Relaxed structures: Sn2CO2

In Sn2CO2, every C atom was replaced by Si or Ge. Each began in the structure of Sn2CO2, and the atoms and the lattice relaxed within its symmetry.

Sn2GeO2 (I-4m2), unstable to distortion according to a learned potential, relaxed in PBE+D3(BJ) (GPAW):
{"group": "I-4m2", "cell": {"a": 3.718, "c": 14.219}, "sites": [["Ge", "2b", 0, 0, 0.5], ["O", "4e", 0, 0, 0.2004], ["Sn", "4f", 0, 0.5, 0.6387]]}
